Relaxed structures: Pnma LaCrO3(001) on R3m BaTiO3(11-20)

1 cell of LaCrO3(001) on 2 of BaTiO3(11-20), with [100] along [1-102]; the film is strained by +3.6% and +3.3% in the plane and −2.6% along its normal. The learned potential PET-MAD placed the film on the substrate, for up to three pairs of terminations. DFT then relaxed up to 6 Å on each side of the interface, with the rest of the substrate held and the rest of the film rigid, and the same atoms of each slab alone.

The interface (14 Ba, 14 Cr, 14 La, 84 O and 14 Ti atoms), relaxed in r2SCAN+rVV10:
140
Lattice="0.0153 5.6645 0 -8.0031 0 0 0 0 51.2" pbc="T T F"
O -6.028 4.232 6.508
O -2.026 4.232 6.508
Ba -4.006 5.642 7.54
Ba -0.004 5.642 7.54
O -4.043 2.667 7.683
O -0.041 2.667 7.683
Ti -5.999 3.031 7.763
Ti -1.997 3.031 7.763
O -6.046 1.244 9.023
O -2.044 1.244 9.023
O -6.033 4.158 9.174
O -2.031 4.158 9.174
Ti -5.945 0.079 10.481
Ti -1.943 0.079 10.481
Ba -3.997 2.823 10.538
Ba 0.005 2.823 10.538
O -4.062 5.612 10.485
O -0.061 5.612 10.485
O -6.042 1.338 11.902
O -2.04 1.338 11.902
O -6.034 4.17 11.938
O -2.033 4.17 11.938
O -4.062 2.771 13.333
O -0.06 2.771 13.333
Ti -5.956 2.886 13.333
Ti -1.955 2.886 13.333
Ba -3.989 5.661 13.333
Ba 0.013 5.661 13.333
O -6.034 4.17 14.729
O -2.033 4.17 14.729
O -6.042 1.338 14.764
O -2.04 1.338 14.764
Ti -5.964 0.054 16.16
Ti -1.962 0.054 16.16
Ba -3.997 2.829 16.16
Ba 0.005 2.829 16.16
O -4.054 5.604 16.16
O -0.053 5.604 16.16
O -6.042 1.338 17.556
O -2.04 1.338 17.556
O -6.034 4.17 17.591
O -2.033 4.17 17.591
O -4.062 2.771 18.987
O -0.06 2.771 18.987
Ti -5.956 2.886 18.987
Ti -1.955 2.886 18.987
Ba -3.989 5.661 18.987
Ba 0.013 5.661 18.987
O -6.04 1.329 20.416
O -2.045 1.328 20.415
O -6.031 4.165 20.385
O -2.037 4.164 20.385
Ti -5.956 0.039 21.814
Ti -1.946 0.04 21.813
Ba -3.996 2.822 21.812
Ba 0.004 2.826 21.815
O -4.064 5.609 21.831
O -0.06 5.603 21.796
O -6.067 1.357 23.191
O -2.007 1.358 23.191
O -6.051 4.181 23.259
O -2.01 4.181 23.263
O -4.042 2.769 24.619
Ba -4.001 5.604 24.628
Ba 0.004 5.649 24.619
Ti -5.967 2.815 24.651
Ti -1.998 2.815 24.656
O -0.047 2.816 24.789
O -5.962 1.379 25.963
O -2.111 1.372 25.957
O -5.907 4.076 26.123
O -2.148 4.067 26.132
La -4.014 2.639 27.328
O -0.016 5.505 27.279
La -0.011 2.936 27.393
Cr -6.043 5.655 27.38
Cr -1.991 5.655 27.382
O -4.031 0.101 27.618
O -1.755 1.567 28.544
O -6.297 1.555 28.554
O -6.197 4.373 28.877
O -1.841 4.382 28.888
O -4.021 2.829 29.726
La -0.03 0.131 29.957
Cr -6.012 2.784 30.057
Cr -2.031 2.783 30.059
La -4.018 5.419 30.084
O -0.02 2.746 30.351
O -5.747 1.18 31.204
O -2.306 1.167 31.191
O -5.718 4.015 31.568
O -2.315 4.003 31.585
O -0.016 5.529 32.36
La -4.025 2.582 32.659
Cr -6.015 5.608 32.719
Cr -2.013 5.607 32.719
La -0.017 2.97 32.781
O -4.027 0.016 33.076
O -6.321 1.522 33.9
O -1.722 1.561 33.878
O -6.312 4.354 34.222
O -1.714 4.393 34.243
O -4.02 2.845 35.045
La -0.023 0.138 35.342
Cr -6.022 2.776 35.404
Cr -2.021 2.776 35.403
La -4.017 5.414 35.463
O -0.023 2.699 35.761
O -5.732 1.194 36.583
O -2.325 1.156 36.561
O -5.724 4.028 36.906
O -2.321 3.989 36.928
O -0.016 5.529 37.728
La -4.025 2.582 38.026
La -0.017 2.97 38.149
Cr -6.015 5.608 38.087
Cr -2.013 5.607 38.087
O -4.027 0.016 38.444
O -1.722 1.561 39.246
O -6.321 1.522 39.267
O -6.374 4.325 39.53
O -1.673 4.438 39.725
O -3.908 2.977 40.403
Cr -2.022 2.731 40.718
Cr -6.027 2.84 40.768
La -4.069 5.543 40.824
La -7.944 0.117 40.874
O -0.126 2.707 41.24
O -5.654 1.434 41.925
O -2.338 1.153 41.971
O -5.689 4.257 42.014
O -2.329 4.053 43.007
O -7.785 0.194 43.338
Cr -2.518 0.09 43.641
La -4.314 2.561 43.591
Cr -6.121 5.099 43.643
La -0.366 2.564 43.676
O -4.445 0.143 43.981
O -6.312 3.455 44.529
O -2.179 1.535 44.673

The strained slab of Pnma LaCrO3(001) alone (14 Cr, 14 La and 42 O atoms), relaxed in r2SCAN+rVV10:
70
Lattice="0.0153 5.6645 0 -8.0031 0 0 0 0 32" pbc="T T F"
O -6.033 1.785 7.011
O -2.079 3.744 7.063
O -0.007 5.494 7.83
La -4.013 2.689 7.948
La 0.004 2.829 7.941
Cr -6.079 0.133 7.961
Cr -1.985 5.383 8.009
O -4.025 0.003 8.101
O -1.822 1.55 9.005
O -6.113 4.008 9.081
O -6.172 1.102 9.529
O -1.903 4.461 9.637
O -4.008 2.784 10.349
La -0.077 0.042 10.585
Cr -5.995 2.727 10.624
Cr -2.034 2.743 10.631
La -4.082 5.487 10.615
O -0.014 2.71 10.861
O -2.287 1.116 11.741
O -5.701 1.323 11.97
O -5.766 4.145 11.989
O -2.252 3.932 12.216
O -0.016 5.525 12.951
La -4.024 2.578 13.249
Cr -6.014 5.604 13.309
Cr -2.013 5.604 13.309
La -0.017 2.966 13.372
O -4.027 0.012 13.666
O -6.32 1.518 14.49
O -1.721 1.557 14.469
O -6.312 4.351 14.812
O -1.714 4.389 14.834
O -4.019 2.842 15.635
La -0.023 0.134 15.932
Cr -6.022 2.772 15.994
Cr -2.02 2.772 15.994
La -4.016 5.41 16.054
O -0.022 2.695 16.351
O -5.732 1.19 17.173
O -2.325 1.153 17.151
O -5.724 4.024 17.496
O -2.321 3.985 17.519
O -0.016 5.525 18.319
La -4.024 2.578 18.617
La -0.017 2.966 18.739
Cr -6.014 5.604 18.677
Cr -2.013 5.604 18.677
O -4.027 0.012 19.034
O -1.721 1.557 19.837
O -6.32 1.518 19.858
O -6.374 4.322 20.121
O -1.673 4.435 20.316
O -3.908 2.973 20.994
Cr -2.021 2.728 21.309
Cr -6.027 2.836 21.359
La -4.068 5.539 21.415
La -7.944 0.113 21.465
O -0.126 2.704 21.831
O -5.654 1.431 22.515
O -2.338 1.15 22.562
O -5.689 4.254 22.605
O -2.329 4.049 23.598
O -7.785 0.191 23.928
Cr -2.518 0.086 24.231
La -4.314 2.557 24.182
Cr -6.121 5.095 24.233
La -0.366 2.561 24.266
O -4.445 0.14 24.572
O -6.312 3.451 25.12
O -2.179 1.532 25.264

The interface (14 Ba, 14 Cr, 14 La, 84 O and 14 Ti atoms), relaxed in r2SCAN+rVV10:
140
Lattice="0.0153 5.6645 0 -8.0031 0 0 0 0 51.2" pbc="T T F"
O -6.028 4.232 6.64
O -2.026 4.232 6.64
Ba -4.006 5.642 7.672
Ba -0.004 5.642 7.672
O -4.043 2.667 7.815
O -0.041 2.667 7.815
Ti -5.999 3.031 7.895
Ti -1.997 3.031 7.895
O -6.046 1.244 9.156
O -2.044 1.244 9.156
O -6.033 4.158 9.306
O -2.031 4.158 9.306
Ti -5.945 0.079 10.614
Ti -1.943 0.079 10.614
O -4.062 5.612 10.617
O -0.061 5.612 10.617
Ba -3.997 2.823 10.67
Ba 0.005 2.823 10.67
O -6.042 1.338 12.035
O -2.04 1.338 12.035
O -6.034 4.17 12.07
O -2.033 4.17 12.07
O -4.062 2.771 13.466
O -0.06 2.771 13.466
Ti -5.956 2.886 13.466
Ti -1.955 2.886 13.466
Ba -3.989 5.661 13.466
Ba 0.013 5.661 13.466
O -6.042 1.338 14.897
O -2.04 1.338 14.897
O -6.034 4.17 14.862
O -2.033 4.17 14.862
Ti -5.964 0.054 16.293
Ti -1.962 0.054 16.293
Ba -3.997 2.829 16.293
Ba 0.005 2.829 16.293
O -4.054 5.604 16.293
O -0.053 5.604 16.293
O -6.042 1.338 17.688
O -2.04 1.338 17.688
O -6.034 4.17 17.724
O -2.033 4.17 17.724
O -4.062 2.771 19.119
O -0.06 2.771 19.119
Ti -5.956 2.886 19.119
Ti -1.955 2.886 19.119
Ba -3.989 5.661 19.119
Ba 0.013 5.661 19.119
O -6.047 1.326 20.548
O -2.038 1.326 20.548
O -6.039 4.16 20.516
O -2.03 4.161 20.516
Ti -5.946 0.043 21.947
Ti -1.954 0.042 21.948
Ba -3.996 2.829 21.948
Ba 0.007 2.824 21.945
O -4.062 5.602 21.928
O -0.063 5.608 21.964
O -6.008 1.356 23.324
O -2.067 1.354 23.323
O -6.011 4.179 23.397
O -2.053 4.179 23.392
O -0.046 2.771 24.748
Ti -5.99 2.819 24.793
Ti -1.954 2.819 24.786
Ba 0.003 5.608 24.759
Ba -3.994 5.652 24.754
O -4.055 2.816 24.926
O -6.119 1.376 26.093
O -1.961 1.383 26.1
O -6.155 4.071 26.265
O -1.904 4.08 26.257
O -4.018 5.501 27.413
La -0.008 2.647 27.467
La -4.008 2.942 27.533
Cr -5.995 5.656 27.516
Cr -2.04 5.657 27.515
O -0.03 0.101 27.755
O -5.753 1.567 28.678
O -2.299 1.554 28.691
O -5.844 4.383 29.023
O -2.195 4.373 29.012
O -0.019 2.827 29.863
La -4.033 0.131 30.094
Cr -6.031 2.785 30.196
Cr -2.01 2.785 30.194
La -0.016 5.421 30.225
O -4.021 2.751 30.488
O -6.306 1.169 31.328
O -1.745 1.183 31.343
O -6.317 4.007 31.721
O -1.713 4.019 31.705
O -4.016 5.53 32.5
La -0.022 2.582 32.798
La -4.017 2.971 32.92
Cr -6.013 5.608 32.858
Cr -2.012 5.609 32.858
O -0.024 0.017 33.215
O -2.318 1.523 34.039
O -5.722 1.562 34.018
O -5.715 4.394 34.383
O -2.309 4.355 34.361
O -0.017 2.846 35.184
La -4.024 0.139 35.481
Cr -6.021 2.776 35.543
Cr -2.019 2.776 35.543
La -0.014 5.414 35.603
O -4.023 2.7 35.9
O -6.326 1.157 36.7
O -1.729 1.195 36.722
O -1.721 4.029 37.045
O -6.321 3.99 37.068
O -4.016 5.53 37.867
La -0.022 2.582 38.166
Cr -6.013 5.608 38.226
Cr -2.012 5.609 38.226
La -4.017 2.971 38.288
O -0.024 0.017 38.583
O -2.318 1.523 39.407
O -5.722 1.562 39.385
O -2.313 4.344 39.759
O -5.715 4.366 39.766
O -0.02 2.88 40.618
La -4.025 0.115 40.852
Cr -6.009 2.771 40.942
Cr -2.027 2.766 40.944
La -0.011 5.34 41.018
O -4.017 2.654 41.295
O -6.257 1.097 41.912
O -1.781 1.105 41.931
O -6.244 3.957 42.577
O -1.79 3.966 42.589
O -4.018 5.386 43.385
Cr -6.037 0.069 43.508
Cr -2.009 0.067 43.516
La -0.017 2.452 43.659
La -4.018 2.766 43.689
O -0.003 5.634 43.749
O -2.14 1.648 44.547
O -5.904 1.657 44.535

The strained slab of Pnma LaCrO3(001) alone (14 Cr, 14 La and 42 O atoms), relaxed in r2SCAN+rVV10:
70
Lattice="0.0153 5.6645 0 -8.0031 0 0 0 0 32" pbc="T T F"
O -6.118 3.819 7.062
O -1.914 3.814 7.061
La -0.015 2.769 7.913
O -4.013 5.493 7.866
La -4.017 3.031 7.957
Cr -5.998 5.443 8.047
Cr -2.028 5.44 8.044
O -0.028 0.014 8.176
O -5.807 1.589 9.02
O -2.241 1.585 9.024
O -5.83 4.484 9.641
O -2.203 4.482 9.637
O -0.019 2.882 10.305
La -4.028 0.237 10.543
Cr -6.039 2.781 10.626
Cr -2.002 2.782 10.624
La -0.015 5.446 10.685
O -4.021 2.719 10.904
O -6.303 1.173 11.758
O -1.752 1.181 11.768
O -6.305 3.969 12.197
O -1.727 3.978 12.185
O -4.016 5.529 12.942
La -0.022 2.582 13.241
Cr -6.014 5.607 13.301
Cr -2.012 5.608 13.301
La -4.017 2.97 13.363
O -0.024 0.016 13.658
O -2.318 1.522 14.482
O -5.722 1.561 14.46
O -5.715 4.393 14.825
O -2.309 4.354 14.804
O -0.017 2.845 15.627
La -4.024 0.138 15.924
Cr -6.021 2.776 15.986
Cr -2.019 2.776 15.986
La -0.014 5.414 16.046
O -4.023 2.699 16.343
O -6.326 1.156 17.143
O -1.729 1.194 17.165
O -6.321 3.989 17.51
O -1.721 4.028 17.488
O -4.016 5.529 18.31
La -0.022 2.582 18.609
La -4.017 2.97 18.731
Cr -6.014 5.607 18.669
Cr -2.012 5.608 18.669
O -0.024 0.016 19.026
O -2.318 1.522 19.849
O -5.722 1.561 19.828
O -2.313 4.343 20.202
O -5.715 4.365 20.209
O -0.02 2.879 21.061
La -4.025 0.114 21.294
Cr -6.009 2.77 21.385
Cr -2.028 2.765 21.386
La -0.011 5.339 21.461
O -4.017 2.653 21.738
O -6.257 1.096 22.355
O -1.781 1.104 22.373
O -6.244 3.956 23.019
O -1.79 3.966 23.032
O -4.018 5.385 23.827
Cr -6.037 0.068 23.951
Cr -2.01 0.066 23.959
La -0.017 2.451 24.101
La -4.018 2.765 24.131
O -0.003 5.633 24.192
O -2.14 1.647 24.989
O -5.904 1.656 24.978
